Relaxed structures: Fm-3m CaSe(100) on Cmc21 Ag2GeS3(110)

5 cells of CaSe(100) on 2 of Ag2GeS3(110), with [031] along [1-12]; the film is strained by +3.0% and −2.9% in the plane and +0.1% along its normal. The learned potential PET-MAD placed the film on the substrate, for up to three pairs of terminations. DFT then relaxed up to 6 Å on each side of the interface, with the rest of the substrate held and the rest of the film rigid, and the same atoms of each slab alone.

The interface (32 Ag, 35 Ca, 16 Ge, 48 S and 35 Se atoms), relaxed in r2SCAN+rVV10:
166
Lattice="6.4303 6.8199 0 -6.4303 6.8199 0 0 0 56" pbc="T T F"
S 1.047 5.343 6.694
S 1.047 12.163 6.694
S -2.523 2.997 6.814
S -2.523 9.817 6.814
Ge -3.459 4.814 7.422
Ge 2.972 4.814 7.422
Ag -0.178 3.343 7.625
Ag -0.178 10.163 7.625
S -2.431 6.16 8.76
S 3.999 6.16 8.76
Ag -3.212 8.607 8.945
Ag 3.219 8.607 8.945
Ag 0.101 5.963 9.003
Ag 0.101 12.783 9.003
S 0.702 1.652 9.243
S 0.702 8.472 9.243
Ag -3.219 4.986 10.849
Ag 3.211 4.986 10.849
Ge 0.177 2.712 11.069
Ge 0.177 9.532 11.069
S -2.168 2.639 11.171
S 0.716 4.818 11.163
S -2.168 9.459 11.171
S 0.716 11.638 11.163
S 1.06 1.642 12.887
S -2.5 6.287 12.928
S 3.93 6.287 12.928
S 1.06 8.462 12.887
Ge -3.034 8.393 13.001
Ge 3.397 8.393 13.001
Ag -0.008 6.16 13.228
Ag -0.008 12.979 13.228
S -2.5 9.457 14.821
S 3.93 9.457 14.821
Ag -3.224 5.096 15.008
Ag 3.207 5.096 15.008
Ag -0.008 2.433 15.076
Ag -0.008 9.253 15.076
S 0.715 4.892 15.263
S 0.715 11.712 15.263
Ag -3.224 8.189 16.857
Ag 3.207 8.189 16.857
Ge 0.181 5.955 17.083
Ge 0.181 12.775 17.083
S 0.715 1.242 17.156
S -2.155 5.887 17.197
S 4.275 5.888 17.197
S 0.715 8.062 17.156
S -2.5 2.7 18.933
S 1.06 4.874 18.893
S -2.5 9.52 18.933
S 1.06 11.694 18.893
Ge -3.034 4.806 19.007
Ge 3.397 4.806 19.007
Ag -0.008 2.572 19.233
Ag -0.008 9.392 19.233
S -2.5 5.869 20.826
S 3.93 5.869 20.826
Ag -3.224 8.329 21.014
Ag 3.207 8.329 21.014
Ag -0.008 5.666 21.081
Ag -0.008 12.486 21.081
S 0.715 1.305 21.268
S 0.715 8.125 21.268
Ag -3.224 4.602 22.862
Ag 3.207 4.602 22.862
Ge 0.181 2.368 23.088
Ge 0.181 9.188 23.088
S -2.155 2.3 23.202
S 0.715 4.475 23.161
S -2.155 9.12 23.202
S 0.715 11.295 23.161
S 4.098 6.032 24.788
S 1.077 1.299 24.907
S -2.574 5.923 25.004
Ge -3.001 8.088 25.042
Ge 3.353 8.07 25.013
S 0.994 8.15 24.95
Ag -0.107 5.608 25.364
Ag 0.149 12.47 25.367
Ag -0.12 2.739 26.75
S 3.816 9.351 26.706
Ag 4.053 4.647 26.898
Ag -3.876 4.992 26.887
S -2.275 8.998 26.874
Ag 0.186 9.834 26.9
S 1.408 4.782 27.159
S 1.33 1.453 28.572
S 4.271 6.399 28.724
Ag -2.833 7.004 28.735
Ag 2.562 8.387 28.74
S 0.936 11.513 28.721
S -1.765 4.615 28.815
Ge 0.231 5.507 28.836
S 0.119 7.697 28.866
Ge -0.049 13.522 29.169
Se 1.044 4.858 31.166
Ca -4.085 8.907 31.322
Ca -1.606 3.602 31.41
Ca 3.646 6.143 31.461
Se 2.428 8.887 31.55
Se -0.194 0.583 31.563
Se -2.86 6.304 31.644
Ca -0.288 7.705 31.584
Se -1.559 10.301 31.56
Ca 1.115 11.477 31.59
Se -1.494 3.47 34.415
Se -4.157 8.968 34.425
Ca -0.237 0.708 34.524
Ca 1.034 4.843 34.504
Ca -2.829 6.236 34.492
Se 3.6 6.188 34.457
Se -0.218 7.55 34.505
Ca 2.362 8.916 34.481
Ca -1.554 10.284 34.461
Se 1.048 11.631 34.513
Se -0.244 0.742 37.428
Ca -1.53 3.47 37.428
Se 1.042 4.834 37.428
Se -2.816 6.198 37.428
Ca 3.614 6.198 37.428
Ca -0.244 7.562 37.428
Ca -4.102 8.926 37.428
Se 2.328 8.926 37.428
Se -1.53 10.29 37.428
Ca 1.042 11.653 37.428
Ca -0.244 0.742 40.392
Se -1.53 3.47 40.392
Ca 1.042 4.834 40.392
Ca -2.816 6.198 40.392
Se 3.614 6.198 40.392
Se -0.244 7.562 40.392
Se -4.102 8.926 40.392
Ca 2.328 8.926 40.392
Ca -1.53 10.29 40.392
Se 1.042 11.653 40.392
Se -0.244 0.742 43.357
Ca -1.53 3.47 43.357
Se 1.042 4.834 43.357
Se -2.816 6.198 43.357
Ca 3.614 6.198 43.357
Ca -0.244 7.562 43.357
Ca -4.102 8.926 43.357
Se 2.328 8.926 43.357
Se -1.53 10.29 43.357
Ca 1.042 11.653 43.357
Ca -0.241 0.745 46.333
Se -1.529 3.471 46.293
Ca 1.045 4.837 46.333
Ca -2.813 6.201 46.333
Se 3.615 6.199 46.293
Se -0.243 7.563 46.293
Se -4.101 8.927 46.293
Ca 2.331 8.929 46.333
Ca -1.527 10.293 46.333
Se 1.043 11.655 46.293
Ca -1.53 3.471 49.187
Ca 3.615 6.199 49.187
Ca -0.244 7.563 49.187
Ca -4.102 8.927 49.187
Ca 1.043 11.655 49.187
Se -0.243 0.743 49.303
Se 1.043 4.835 49.303
Se -2.815 6.199 49.303
Se 2.329 8.927 49.303
Se -1.529 10.291 49.303

The strained slab of Fm-3m CaSe(100) alone (35 Ca and 35 Se atoms), relaxed in r2SCAN+rVV10:
70
Lattice="6.4303 6.8199 0 -6.4303 6.8199 0 0 0 32" pbc="T T F"
Se -0.245 0.748 7.092
Se 1.042 4.84 7.094
Se -2.818 6.203 7.092
Se 2.327 8.933 7.092
Se -1.531 10.294 7.091
Ca -1.53 3.477 7.208
Ca 3.613 6.203 7.208
Ca -0.246 7.569 7.208
Ca -4.105 8.932 7.208
Ca 1.042 11.657 7.208
Ca -0.246 0.746 10.055
Se -1.532 3.476 10.099
Ca 1.041 4.838 10.056
Ca -2.818 6.203 10.056
Se 3.612 6.203 10.099
Se -0.246 7.568 10.099
Se -4.105 8.932 10.098
Ca 2.327 8.931 10.056
Ca -1.532 10.294 10.056
Se 1.04 11.659 10.098
Se -0.244 0.747 13.034
Ca -1.53 3.475 13.034
Se 1.042 4.839 13.034
Se -2.816 6.203 13.034
Ca 3.614 6.203 13.034
Ca -0.244 7.567 13.034
Ca -4.102 8.931 13.034
Se 2.328 8.931 13.034
Se -1.53 10.295 13.034
Ca 1.042 11.659 13.034
Ca -0.244 0.747 15.998
Se -1.53 3.475 15.998
Ca 1.042 4.839 15.998
Ca -2.816 6.203 15.998
Se 3.614 6.203 15.998
Se -0.244 7.567 15.998
Se -4.102 8.931 15.998
Ca 2.328 8.931 15.998
Ca -1.53 10.295 15.998
Se 1.042 11.659 15.998
Se -0.244 0.747 18.963
Ca -1.53 3.475 18.963
Se 1.042 4.839 18.963
Se -2.816 6.203 18.963
Ca 3.614 6.203 18.963
Ca -0.244 7.567 18.963
Ca -4.102 8.931 18.963
Se 2.328 8.931 18.963
Se -1.53 10.295 18.963
Ca 1.042 11.659 18.963
Ca -0.241 0.75 21.938
Se -1.529 3.477 21.899
Ca 1.045 4.842 21.938
Ca -2.813 6.206 21.938
Se 3.615 6.205 21.899
Se -0.243 7.569 21.899
Se -4.101 8.933 21.899
Ca 2.331 8.934 21.938
Ca -1.527 10.298 21.938
Se 1.043 11.661 21.899
Ca -1.53 3.477 24.792
Ca 3.615 6.205 24.792
Ca -0.244 7.569 24.792
Ca -4.102 8.933 24.792
Ca 1.042 11.661 24.792
Se -0.243 0.748 24.909
Se 1.043 4.84 24.909
Se -2.815 6.204 24.909
Se 2.329 8.932 24.909
Se -1.529 10.296 24.909
